Relaxed crystal structures

Ta2Nb2Pd (Fmmm), relaxed in r2SCAN:
{"group": "Fmmm", "cell": {"a": 3.4, "b": 4.507, "c": 22.62}, "sites": [["Ta", "8i", 0, 0, 0.1981], ["Nb", "8i", 0, 0, 0.404], ["Pd", "4a", 0, 0, 0]]}

TaCoB (Pnma), no spin, relaxed in r2SCAN:
{"group": "Pnma", "cell": {"a": 5.783, "b": 3.32, "c": 6.715}, "sites": [["Ta", "4c", 0.0241, 0.25, 0.6827], ["Co", "4c", 0.1434, 0.25, 0.0607], ["B", "4c", 0.7721, 0.25, 0.1201]]}

TaMnCoAl (F-43m), relaxed in r2SCAN:
{"group": "F-43m", "cell": {"a": 5.898}, "sites": [["Al", "4a", 0, 0, 0], ["Ta", "4b", 0.5, 0.5, 0.5], ["Mn", "4c", 0.25, 0.25, 0.25], ["Co", "4d", 0.75, 0.75, 0.75]]}

TaNiB (P-62m), relaxed in r2SCAN:
{"group": "P-62m", "cell": {"a": 5.871, "c": 3.283}, "sites": [["Ta", "3g", 0.5899, 0, 0.5], ["Ni", "3f", 0.2478, 0, 0], ["B", "2c", "1/3", "2/3", 0], ["B", "1b", 0, 0, 0.5]]}
